Relaxed structures from a DFT study of NH3 adsorbed on fluorinated rutile GeO2(110), with 5.6 terminal F and 5.6 bridging F per nm²

They can include metastable forms and reference structures, such as a clean host or a free molecule. Learned potentials proposed many of the starting structures, and made any amorphous part.

A slab (F24Ge48H3NO84), relaxed in r2SCAN+rVV10 with the first 78 atoms held:
160
Lattice="10.6193 0 0 3.3333 10.0826 0 0 0 30" pbc="T T F"
F 0.001 0 5
F 2.326 1.68 5
F 4.652 3.361 5
F 6.977 5.042 5
F 9.302 6.722 5
F 11.627 8.402 5
F 6.473 0.841 5.663
F 8.798 2.521 5.663
F 11.123 4.201 5.662
F 2.83 5.882 5.662
F 5.155 7.562 5.662
F 7.481 9.243 5.663
Ge 0 0.001 6.717
Ge 2.326 1.681 6.717
Ge 4.651 3.361 6.717
Ge 6.977 5.042 6.717
Ge 9.302 6.722 6.717
Ge 11.627 8.403 6.717
O 8.725 0.173 6.83
O 4.22 1.508 6.831
O 11.05 1.853 6.83
O 6.546 3.189 6.831
O 2.756 3.534 6.83
O 8.871 4.869 6.831
O 5.082 5.214 6.83
O 11.197 6.55 6.83
O 7.407 6.895 6.83
O 2.903 8.23 6.83
O 9.733 8.575 6.83
O 5.228 9.91 6.83
Ge 5.31 0.001 6.934
Ge 7.635 1.681 6.933
Ge 9.961 3.361 6.933
Ge 1.667 5.042 6.933
Ge 3.992 6.722 6.933
Ge 6.318 8.403 6.933
O 6.473 0.841 8.081
O 8.798 2.521 8.082
O 11.123 4.201 8.081
O 2.829 5.882 8.081
O 5.155 7.562 8.081
O 7.48 9.243 8.081
O 0.001 0 8.687
O 2.326 1.681 8.687
O 4.651 3.361 8.687
O 6.977 5.042 8.687
O 9.302 6.722 8.687
O 11.628 8.402 8.687
Ge 1.163 0.841 9.883
Ge 3.489 2.521 9.883
Ge 5.814 4.201 9.883
Ge 8.139 5.882 9.883
Ge 10.465 7.562 9.883
Ge 12.79 9.243 9.883
O 8.341 0.704 9.957
Ge 6.473 0.841 10.008
O 4.604 0.977 9.957
O 10.666 2.385 9.957
Ge 8.798 2.521 10.009
O 6.93 2.657 9.957
O 2.373 4.065 9.957
Ge 11.123 4.201 10.009
O 9.255 4.338 9.958
O 4.698 5.745 9.957
Ge 2.83 5.882 10.008
O 11.581 6.018 9.957
O 7.023 7.426 9.957
Ge 5.155 7.562 10.008
O 3.287 7.699 9.958
O 9.349 9.106 9.957
Ge 7.481 9.243 10.008
O 5.612 9.379 9.957
O 0 0.001 11.112
O 2.326 1.681 11.112
O 4.651 3.361 11.112
O 6.976 5.042 11.112
O 9.302 6.722 11.112
O 11.627 8.403 11.112
O 6.471 0.842 11.885
O 8.798 2.523 11.885
O 11.123 4.202 11.885
O 2.83 5.882 11.885
O 5.155 7.562 11.885
O 7.48 9.243 11.884
Ge 10.617 0 12.992
O 8.75 0.138 13.035
O 4.194 1.545 13.04
Ge 2.325 1.681 12.985
O 11.076 1.817 13.04
O 6.519 3.225 13.04
Ge 4.651 3.362 12.987
O 2.783 3.498 13.039
O 8.845 4.905 13.041
Ge 6.976 5.042 12.987
O 5.108 5.178 13.039
O 11.17 6.587 13.043
Ge 9.302 6.723 12.986
O 7.433 6.858 13.039
O 2.877 8.266 13.037
Ge 11.629 8.405 12.993
O 9.76 8.539 13.04
O 5.201 9.947 13.043
Ge 5.31 0 13.11
Ge 7.636 1.681 13.111
Ge 9.961 3.361 13.112
Ge 1.667 5.043 13.113
Ge 3.992 6.723 13.112
Ge 6.317 8.403 13.112
O 6.474 0.84 14.308
O 8.797 2.519 14.31
O 11.124 4.2 14.307
O 2.83 5.883 14.31
O 5.154 7.561 14.309
O 7.483 9.241 14.306
O 10.608 -0.001 14.917
O 2.325 1.685 14.911
O 4.651 3.364 14.915
O 6.975 5.043 14.915
O 9.299 6.724 14.912
O 11.633 8.412 14.919
Ge 1.164 0.839 16.049
Ge 3.487 2.523 16.061
Ge 5.812 4.204 16.061
Ge 8.138 5.883 16.061
Ge 10.466 7.562 16.051
Ge 12.787 9.248 16.101
O 8.363 0.671 16.189
O 4.576 1.016 16.161
O 10.689 2.354 16.167
O 6.903 2.694 16.166
O 2.4 4.029 16.169
O 9.227 4.376 16.166
O 4.722 5.713 16.17
O 11.554 6.047 16.158
O 7.05 7.389 16.169
O 3.258 7.738 16.18
O 9.371 9.076 16.167
O 5.594 9.413 16.155
Ge 6.467 0.843 16.269
Ge 8.798 2.525 16.277
Ge 11.123 4.201 16.274
Ge 2.827 5.883 16.279
Ge 5.155 7.565 16.278
Ge 7.48 9.243 16.273
F 0.045 0.018 17.325
F 2.33 1.683 17.328
F 4.654 3.363 17.334
F 6.973 5.04 17.335
F 9.299 6.72 17.33
F 11.598 8.369 17.33
F 6.44 0.861 17.996
F 8.789 2.542 18.001
F 11.121 4.202 17.995
F 2.824 5.879 17.998
F 5.161 7.566 17.997
F 7.48 9.248 17.994
H 7.999 0.284 19.419
N 12.275 10.005 19.493
H 9.53 0.681 19.814
H 12.288 9.277 20.196

A slab (F24Ge48H3NO84), relaxed in r2SCAN+rVV10 with the first 78 atoms held:
160
Lattice="10.6193 0 0 3.3333 10.0826 0 0 0 30" pbc="T T F"
F 0.001 0 5
F 2.326 1.68 5
F 4.652 3.361 5
F 6.977 5.042 5
F 9.302 6.722 5
F 11.627 8.402 5
F 6.473 0.841 5.663
F 8.798 2.521 5.663
F 11.123 4.201 5.662
F 2.83 5.882 5.662
F 5.155 7.562 5.662
F 7.481 9.243 5.663
Ge 0 0.001 6.717
Ge 2.326 1.681 6.717
Ge 4.651 3.361 6.717
Ge 6.977 5.042 6.717
Ge 9.302 6.722 6.717
Ge 11.627 8.403 6.717
O 8.725 0.173 6.83
O 4.22 1.508 6.831
O 11.05 1.853 6.83
O 6.546 3.189 6.831
O 2.756 3.534 6.83
O 8.871 4.869 6.831
O 5.082 5.214 6.83
O 11.197 6.55 6.83
O 7.407 6.895 6.83
O 2.903 8.23 6.83
O 9.733 8.575 6.83
O 5.228 9.91 6.83
Ge 5.31 0.001 6.934
Ge 7.635 1.681 6.933
Ge 9.961 3.361 6.933
Ge 1.667 5.042 6.933
Ge 3.992 6.722 6.933
Ge 6.318 8.403 6.933
O 6.473 0.841 8.081
O 8.798 2.521 8.082
O 11.123 4.201 8.081
O 2.829 5.882 8.081
O 5.155 7.562 8.081
O 7.48 9.243 8.081
O 0.001 0 8.687
O 2.326 1.681 8.687
O 4.651 3.361 8.687
O 6.977 5.042 8.687
O 9.302 6.722 8.687
O 11.628 8.402 8.687
Ge 1.163 0.841 9.883
Ge 3.489 2.521 9.883
Ge 5.814 4.201 9.883
Ge 8.139 5.882 9.883
Ge 10.465 7.562 9.883
Ge 12.79 9.243 9.883
O 8.341 0.704 9.957
Ge 6.473 0.841 10.008
O 4.604 0.977 9.957
O 10.666 2.385 9.957
Ge 8.798 2.521 10.009
O 6.93 2.657 9.957
O 2.373 4.065 9.957
Ge 11.123 4.201 10.009
O 9.255 4.338 9.958
O 4.698 5.745 9.957
Ge 2.83 5.882 10.008
O 11.581 6.018 9.957
O 7.023 7.426 9.957
Ge 5.155 7.562 10.008
O 3.287 7.699 9.958
O 9.349 9.106 9.957
Ge 7.481 9.243 10.008
O 5.612 9.379 9.957
O 0 0.001 11.112
O 2.326 1.681 11.112
O 4.651 3.361 11.112
O 6.976 5.042 11.112
O 9.302 6.722 11.112
O 11.627 8.403 11.112
O 6.473 0.84 11.884
O 8.799 2.519 11.885
O 11.125 4.2 11.885
O 2.831 5.881 11.884
O 5.155 7.562 11.885
O 7.481 9.243 11.885
Ge 0.001 0 12.987
O 8.752 0.136 13.041
O 4.194 1.544 13.038
Ge 2.326 1.68 12.987
O 11.077 1.817 13.04
O 6.52 3.225 13.039
Ge 4.652 3.361 12.985
O 2.783 3.497 13.04
O 8.846 4.903 13.035
Ge 6.979 5.042 12.992
O 5.109 5.178 13.043
O 11.17 6.585 13.04
Ge 9.3 6.72 12.993
O 7.434 6.859 13.037
O 2.877 8.266 13.038
Ge 11.627 8.402 12.986
O 9.759 8.537 13.043
O 5.202 9.947 13.039
Ge 5.31 -0.001 13.112
Ge 7.635 1.681 13.112
Ge 9.96 3.361 13.111
Ge 1.667 5.042 13.11
Ge 3.993 6.722 13.112
Ge 6.318 8.402 13.112
O 6.472 0.842 14.306
O 8.798 2.523 14.31
O 11.121 4.202 14.308
O 2.827 5.883 14.306
O 5.156 7.563 14.309
O 7.479 9.242 14.309
O 2.326 1.678 14.914
O 4.652 3.356 14.91
O 6.989 5.042 14.917
O 9.297 6.711 14.919
O 11.63 8.4 14.911
O 3.335 10.081 14.915
Ge 5.813 4.202 16.049
Ge 1.165 0.837 16.06
Ge 3.49 2.519 16.06
Ge 8.142 5.876 16.101
Ge 10.464 7.563 16.051
Ge 12.791 9.241 16.061
O 8.369 0.665 16.165
O 4.577 1.013 16.169
O 10.693 2.348 16.166
O 6.907 2.688 16.167
O 2.401 4.026 16.16
O 9.233 4.37 16.19
O 4.716 5.711 16.154
O 11.558 6.048 16.167
O 7.052 7.386 16.18
O 3.26 7.736 16.169
O 9.376 9.078 16.157
O 5.588 9.412 16.17
Ge 6.473 0.84 16.274
Ge 8.798 2.517 16.276
Ge 11.129 4.199 16.27
Ge 2.83 5.881 16.273
Ge 5.155 7.559 16.278
Ge 7.483 9.241 16.278
F 0.004 0.002 17.334
F 2.323 1.679 17.334
F 4.647 3.359 17.328
F 6.93 5.025 17.325
F 9.332 6.756 17.329
F 11.63 8.404 17.329
F 6.476 0.839 17.994
F 8.807 2.497 18
F 11.156 4.18 17.996
F 2.831 5.876 17.993
F 5.15 7.557 17.997
F 7.487 9.245 17.997
H 9.632 4.852 19.454
N 8.655 5.117 19.487
H 8.132 4.291 19.746
H 8.532 5.812 20.212

A slab (F24Ge48H3NO84), relaxed in r2SCAN+rVV10 with the first 78 atoms held:
160
Lattice="10.6193 0 0 3.3333 10.0826 0 0 0 30" pbc="T T F"
F 0.001 0 5
F 2.326 1.68 5
F 4.652 3.361 5
F 6.977 5.042 5
F 9.302 6.722 5
F 11.627 8.402 5
F 6.473 0.841 5.663
F 8.798 2.521 5.663
F 11.123 4.201 5.662
F 2.83 5.882 5.662
F 5.155 7.562 5.662
F 7.481 9.243 5.663
Ge 0 0.001 6.717
Ge 2.326 1.681 6.717
Ge 4.651 3.361 6.717
Ge 6.977 5.042 6.717
Ge 9.302 6.722 6.717
Ge 11.627 8.403 6.717
O 8.725 0.173 6.83
O 4.22 1.508 6.831
O 11.05 1.853 6.83
O 6.546 3.189 6.831
O 2.756 3.534 6.83
O 8.871 4.869 6.831
O 5.082 5.214 6.83
O 11.197 6.55 6.83
O 7.407 6.895 6.83
O 2.903 8.23 6.83
O 9.733 8.575 6.83
O 5.228 9.91 6.83
Ge 5.31 0.001 6.934
Ge 7.635 1.681 6.933
Ge 9.961 3.361 6.933
Ge 1.667 5.042 6.933
Ge 3.992 6.722 6.933
Ge 6.318 8.403 6.933
O 6.473 0.841 8.081
O 8.798 2.521 8.082
O 11.123 4.201 8.081
O 2.829 5.882 8.081
O 5.155 7.562 8.081
O 7.48 9.243 8.081
O 0.001 0 8.687
O 2.326 1.681 8.687
O 4.651 3.361 8.687
O 6.977 5.042 8.687
O 9.302 6.722 8.687
O 11.628 8.402 8.687
Ge 1.163 0.841 9.883
Ge 3.489 2.521 9.883
Ge 5.814 4.201 9.883
Ge 8.139 5.882 9.883
Ge 10.465 7.562 9.883
Ge 12.79 9.243 9.883
O 8.341 0.704 9.957
Ge 6.473 0.841 10.008
O 4.604 0.977 9.957
O 10.666 2.385 9.957
Ge 8.798 2.521 10.009
O 6.93 2.657 9.957
O 2.373 4.065 9.957
Ge 11.123 4.201 10.009
O 9.255 4.338 9.958
O 4.698 5.745 9.957
Ge 2.83 5.882 10.008
O 11.581 6.018 9.957
O 7.023 7.426 9.957
Ge 5.155 7.562 10.008
O 3.287 7.699 9.958
O 9.349 9.106 9.957
Ge 7.481 9.243 10.008
O 5.612 9.379 9.957
O 0 0.001 11.112
O 2.326 1.681 11.112
O 4.651 3.361 11.112
O 6.976 5.042 11.112
O 9.302 6.722 11.112
O 11.627 8.403 11.112
O 6.471 0.842 11.885
O 8.797 2.522 11.885
O 11.124 4.202 11.884
O 2.83 5.882 11.885
O 5.155 7.562 11.885
O 7.48 9.243 11.884
Ge 10.617 -0.001 12.993
O 8.75 0.139 13.035
O 4.194 1.545 13.041
Ge 2.325 1.681 12.986
O 11.076 1.817 13.04
O 6.519 3.225 13.04
Ge 4.651 3.361 12.987
O 2.783 3.498 13.039
O 8.845 4.905 13.04
Ge 6.976 5.042 12.987
O 5.108 5.178 13.039
O 11.17 6.587 13.043
Ge 9.302 6.723 12.985
O 7.433 6.858 13.039
O 2.877 8.266 13.037
Ge 11.629 8.405 12.992
O 9.76 8.539 13.04
O 5.201 9.947 13.043
Ge 5.31 0 13.112
Ge 7.635 1.68 13.111
Ge 9.961 3.361 13.111
Ge 1.667 5.043 13.112
Ge 3.992 6.723 13.112
Ge 6.317 8.403 13.112
O 6.475 0.84 14.31
O 8.798 2.519 14.308
O 11.124 4.199 14.306
O 2.831 5.883 14.31
O 5.154 7.562 14.31
O 7.482 9.242 14.307
O 2.325 1.684 14.912
O 4.651 3.363 14.915
O 6.974 5.043 14.915
O 9.299 6.724 14.911
O 11.633 8.413 14.917
O 13.942 10.081 14.919
Ge 10.466 7.561 16.049
Ge 1.163 0.839 16.051
Ge 3.488 2.522 16.061
Ge 5.812 4.204 16.061
Ge 8.138 5.883 16.06
Ge 12.787 9.246 16.101
O 8.366 0.672 16.189
O 4.577 1.016 16.166
O 10.689 2.353 16.167
O 6.904 2.694 16.167
O 2.4 4.028 16.169
O 9.227 4.377 16.161
O 4.722 5.712 16.171
O 11.554 6.046 16.155
O 7.05 7.388 16.169
O 3.258 7.738 16.18
O 9.371 9.075 16.166
O 5.593 9.413 16.158
Ge 6.469 0.841 16.277
Ge 8.797 2.526 16.269
Ge 11.124 4.201 16.273
Ge 2.827 5.883 16.278
Ge 5.155 7.565 16.278
Ge 7.481 9.242 16.274
F 0.042 0.018 17.329
F 2.329 1.683 17.329
F 4.654 3.363 17.335
F 6.974 5.039 17.334
F 9.299 6.718 17.328
F 11.597 8.365 17.325
F 6.458 0.854 18
F 8.789 2.557 17.996
F 11.119 4.203 17.994
F 2.824 5.878 17.997
F 5.16 7.567 17.998
F 7.481 9.245 17.995
H 8.809 0.881 19.401
N 12.246 9.961 19.494
H 11.372 9.599 19.853
H 12.969 9.774 20.177
